Relaxed structures: P4/nmm LaOBr(001) on R-3m KNdTe2(10-14)

5 cells of LaOBr(001) on 2 of KNdTe2(10-14), with [2-10] along [1-210]; the film is strained by +4.7% and −0.8% in the plane and −2.4% along its normal. The learned potential PET-MAD placed the film on the substrate, for up to three pairs of terminations. DFT then relaxed up to 6 Å on each side of the interface, with the rest of the substrate held and the rest of the film rigid, and the same atoms of each slab alone.

The interface (30 Br, 14 K, 30 La, 14 Nd, 30 O and 28 Te atoms), relaxed in r2SCAN+rVV10:
146
Lattice="9.1912 0 0 0 9.6962 0 0 0 57.6" pbc="T T F"
Te 2.303 8.787 7.063
Te 6.899 8.787 7.063
K 0.006 6.153 7.232
K 4.601 6.153 7.232
Te 2.299 3.461 7.39
Te 6.895 3.461 7.39
Nd 0.003 1.187 7.474
Nd 4.599 1.187 7.474
Te 4.595 1.319 10.604
Te 9.19 1.319 10.604
Nd 2.298 3.588 10.626
Nd 6.893 3.588 10.626
K 2.298 8.402 10.616
K 6.894 8.402 10.616
Te 4.591 5.808 10.757
Te 9.187 5.808 10.757
Te 2.298 3.623 13.882
Te 6.893 3.623 13.882
K 0 0.984 14.022
K 4.596 0.984 14.022
Nd 0 5.832 14.022
Nd 4.596 5.832 14.022
Te 2.298 8.041 14.163
Te 6.893 8.041 14.163
Te 0 5.801 17.213
Te 4.596 5.801 17.213
K 2.298 3.162 17.353
K 6.893 3.162 17.353
Nd 2.298 8.01 17.353
Nd 6.893 8.01 17.353
Te 0 0.523 17.494
Te 4.596 0.523 17.494
Te 2.298 7.979 20.544
Te 6.893 7.979 20.544
Nd 0 0.492 20.684
Nd 4.596 0.492 20.684
K 0 5.34 20.684
K 4.596 5.34 20.684
Te 2.298 2.701 20.825
Te 6.893 2.701 20.825
Te 0.001 0.473 23.893
Te 4.612 0.464 23.892
Nd 2.315 2.646 24.025
Nd 6.896 2.664 24.009
K 6.904 7.533 23.99
Te 0.029 4.883 24.097
Te 4.586 4.898 24.09
K 2.299 7.555 24.127
Te 2.349 2.701 27.2
Te 6.898 2.752 27.178
Nd 0.012 4.912 27.175
Nd 4.602 4.976 27.184
K 9.189 0.006 27.431
Te 6.891 7.045 27.394
K 4.586 0.041 27.452
Te 2.25 7.006 27.775
Br 0.749 3.908 30.523
Br 4.677 5.483 30.521
Br 2.817 0.064 30.61
Br 6.441 1.747 30.703
Br 8.355 7.87 30.709
La 1.858 6.741 32.062
La 0.017 0.919 32.203
La 3.709 2.834 32.154
La 7.37 4.78 32.167
La 5.564 8.697 32.181
O 3.702 7.678 33.249
O 1.86 1.91 33.314
O 8.296 2.868 33.333
O 5.531 3.811 33.33
O 2.773 4.8 33.255
O 0.038 5.778 33.29
O 6.449 6.722 33.291
O 0.972 8.678 33.322
O 4.617 0.903 33.351
O 7.381 9.642 33.378
La 4.602 5.764 34.445
La 6.455 1.891 34.5
La 0.954 3.848 34.462
La 8.316 7.689 34.456
La 2.783 9.628 34.471
Br 0.026 0.916 35.936
Br 3.702 2.855 35.936
Br 7.379 4.794 35.936
Br 1.864 6.734 35.936
Br 5.541 8.673 35.936
Br 6.46 1.887 37.9
Br 0.945 3.826 37.9
Br 4.622 5.765 37.9
Br 8.298 7.704 37.9
Br 2.784 9.643 37.9
La 0.026 0.917 39.371
La 3.702 2.857 39.371
La 7.379 4.796 39.371
La 1.864 6.735 39.371
La 5.541 8.674 39.371
O 4.622 0.917 40.532
O 1.863 1.886 40.53
O 8.298 2.856 40.532
O 5.54 3.825 40.53
O 2.783 4.795 40.532
O 0.025 5.764 40.53
O 6.46 6.734 40.532
O 3.701 7.703 40.53
O 0.945 8.674 40.532
O 7.378 9.643 40.53
La 6.461 1.888 41.689
La 0.946 3.827 41.689
La 4.623 5.767 41.689
La 8.299 7.706 41.689
La 2.785 9.645 41.689
Br 0.026 0.916 43.161
Br 3.702 2.855 43.161
Br 7.379 4.794 43.161
Br 1.864 6.734 43.161
Br 5.541 8.673 43.161
Br 6.46 1.887 45.124
Br 0.945 3.826 45.124
Br 4.622 5.765 45.124
Br 8.298 7.704 45.124
Br 2.784 9.643 45.124
La 0.028 0.919 46.588
La 3.705 2.858 46.588
La 7.381 4.797 46.588
La 1.866 6.736 46.588
La 5.543 8.675 46.588
O 4.627 0.914 47.755
O 1.872 1.887 47.751
O 8.304 2.853 47.755
O 5.548 3.826 47.751
O 2.789 4.793 47.755
O 0.034 5.765 47.751
O 6.465 6.732 47.755
O 3.71 7.705 47.751
O 0.951 8.671 47.755
O 7.386 9.644 47.751
La 6.467 1.888 48.911
La 0.953 3.828 48.911
La 4.629 5.767 48.911
La 8.306 7.706 48.911
La 2.791 9.645 48.911
Br 0.029 0.912 50.473
Br 3.706 2.851 50.473
Br 7.382 4.79 50.473
Br 1.867 6.73 50.473
Br 5.544 8.669 50.473

The strained slab of P4/nmm LaOBr(001) alone (30 Br, 30 La and 30 O atoms), relaxed in r2SCAN+rVV10:
90
Lattice="9.1912 0 0 0 9.6962 0 0 0 33.6" pbc="T T F"
Br 6.477 1.865 6.856
Br 0.963 3.804 6.856
Br 4.639 5.744 6.856
Br 8.315 7.683 6.856
Br 2.801 9.622 6.856
La 0.046 0.901 8.421
La 3.722 2.84 8.421
La 7.399 4.779 8.421
La 1.884 6.718 8.421
La 5.561 8.658 8.421
O 4.641 0.898 9.58
O 1.885 1.867 9.576
O 8.318 2.837 9.58
O 5.561 3.806 9.576
O 2.803 4.777 9.58
O 0.046 5.746 9.576
O 6.479 6.716 9.58
O 3.723 7.685 9.576
O 0.965 8.655 9.58
O 7.399 9.624 9.576
La 6.479 1.87 10.741
La 0.965 3.81 10.741
La 4.641 5.749 10.741
La 8.318 7.688 10.741
La 2.803 9.627 10.741
Br 0.043 0.897 12.207
Br 3.72 2.837 12.207
Br 7.396 4.776 12.207
Br 1.881 6.715 12.207
Br 5.558 8.654 12.207
Br 6.477 1.868 14.17
Br 0.963 3.807 14.17
Br 4.639 5.747 14.17
Br 8.316 7.686 14.17
Br 2.801 9.625 14.17
La 0.043 0.899 15.641
La 3.72 2.838 15.641
La 7.396 4.777 15.641
La 1.881 6.717 15.641
La 5.558 8.656 15.641
O 4.639 0.898 16.802
O 1.88 1.867 16.8
O 8.315 2.837 16.802
O 5.557 3.806 16.8
O 2.8 4.777 16.802
O 0.042 5.746 16.8
O 6.477 6.716 16.802
O 3.719 7.685 16.8
O 0.962 8.655 16.802
O 7.395 9.624 16.8
La 6.478 1.87 17.96
La 0.964 3.809 17.96
La 4.64 5.748 17.96
La 8.316 7.687 17.96
La 2.802 9.627 17.96
Br 0.043 0.897 19.431
Br 3.72 2.837 19.431
Br 7.396 4.776 19.431
Br 1.881 6.715 19.431
Br 5.558 8.654 19.431
Br 6.477 1.868 21.395
Br 0.963 3.807 21.395
Br 4.639 5.747 21.395
Br 8.316 7.686 21.395
Br 2.801 9.625 21.395
La 0.045 0.9 22.859
La 3.722 2.839 22.859
La 7.398 4.779 22.859
La 1.883 6.718 22.859
La 5.56 8.657 22.859
O 4.644 0.895 24.026
O 1.889 1.868 24.021
O 8.321 2.835 24.026
O 5.565 3.808 24.021
O 2.806 4.774 24.026
O 0.051 5.747 24.021
O 6.483 6.713 24.026
O 3.727 7.686 24.021
O 0.968 8.652 24.026
O 7.404 9.625 24.021
La 6.484 1.87 25.181
La 0.97 3.809 25.181
La 4.646 5.748 25.181
La 8.323 7.688 25.181
La 2.808 9.627 25.181
Br 0.046 0.893 26.744
Br 3.723 2.833 26.744
Br 7.399 4.772 26.744
Br 1.885 6.711 26.744
Br 5.561 8.65 26.744
